Relaxed structures: Cm ScAl3N4(010) [wurtzite (11-20)] on I41/amd ZrSiO4(110)

1 cell of ScAl3N4(010) on 2 of ZrSiO4(110), with [001] along [1-1-1]; the film is strained by +4.1% and −5.0% in the plane and +0.5% along its normal. The learned potential PET-MAD placed the film on the substrate, for up to three pairs of terminations. DFT then relaxed up to 6 Å on each side of the interface, with the rest of the substrate held and the rest of the film rigid, and the same atoms of each slab alone.

The strained slab of Cm ScAl3N4(010) [wurtzite (11-20)] alone (36 Al, 48 N and 12 Sc atoms), relaxed in r2SCAN+rVV10:
96
Lattice="5.5484 0 0 0.9175 10.0844 0 0 0 32" pbc="T T F"
Sc 5.368 2.342 6.939
N 2.079 6.601 6.98
N 1.702 1.731 7.24
N 5.663 4.233 7.336
Al 6.125 7.485 7.363
N 6.25 9.281 7.362
Al 1.775 4.904 7.452
Al 2.318 10.079 7.555
N 4.393 1.69 8.63
Sc 3.118 7.345 8.601
Al 2.668 2.351 8.726
N 2.908 4.287 8.809
Al 4.78 4.897 8.791
N 5.075 6.803 8.753
Al 5.238 9.922 8.802
N 3.412 9.405 8.861
Sc 5.419 2.355 10.281
N 2.109 6.735 10.289
N 1.846 1.802 10.383
N 5.672 4.419 10.414
Al 1.989 4.87 10.411
Al 5.942 7.422 10.375
N 6.18 9.37 10.414
Al 2.52 9.994 10.445
N 4.431 1.709 11.944
Sc 3.098 7.398 11.946
Al 2.715 2.385 11.973
N 2.939 4.331 11.988
Al 4.825 4.968 11.994
N 5.074 6.867 11.977
N 3.393 9.461 12.016
Al 5.257 9.93 11.998
N 1.848 1.834 13.586
Sc 5.421 2.374 13.586
N 5.692 4.442 13.586
Al 2.023 4.875 13.585
N 2.093 6.732 13.586
Al 5.946 7.43 13.586
N 6.185 9.369 13.585
Al 2.521 10.026 13.586
N 4.409 1.69 15.195
Al 2.713 2.388 15.195
N 2.952 4.327 15.194
Al 4.837 4.984 15.195
N 5.08 6.876 15.195
Sc 3.106 7.416 15.195
N 3.377 9.484 15.195
Al 5.256 9.917 15.194
N 1.848 1.834 16.804
Sc 5.421 2.374 16.804
N 5.692 4.442 16.803
Al 2.023 4.875 16.803
N 2.093 6.732 16.804
Al 5.946 7.43 16.804
N 6.185 9.369 16.803
Al 2.521 10.026 16.803
N 4.409 1.69 18.413
Al 2.713 2.388 18.413
N 2.952 4.327 18.412
Al 4.837 4.984 18.412
N 5.08 6.876 18.413
Sc 3.106 7.416 18.413
N 3.377 9.484 18.412
Al 5.256 9.917 18.412
N 1.848 1.834 20.021
Sc 5.421 2.374 20.022
N 5.692 4.442 20.021
Al 2.023 4.875 20.021
N 2.093 6.732 20.021
Al 5.946 7.43 20.022
N 6.185 9.369 20.021
Al 2.521 10.026 20.021
Al 2.721 2.378 21.619
N 2.945 4.331 21.603
Al 4.828 4.967 21.577
N 5.066 6.867 21.623
N 3.363 9.472 21.596
Al 5.234 9.919 21.59
N 4.434 1.699 21.687
Sc 3.088 7.407 21.674
N 1.86 1.776 23.246
N 5.727 4.382 23.154
Al 2.006 4.899 23.206
N 6.148 9.347 23.205
Al 2.479 9.947 23.224
Al 5.894 7.405 23.276
Sc 5.443 2.314 23.376
N 2.08 6.756 23.352
Al 4.647 5.044 24.471
Al 2.907 2.473 24.62
Al 5.015 9.973 24.564
N 3.012 4.277 24.658
N 3.356 9.299 24.691
N 4.954 6.781 24.782
N 4.411 1.593 24.992
Sc 3.069 7.386 25.047
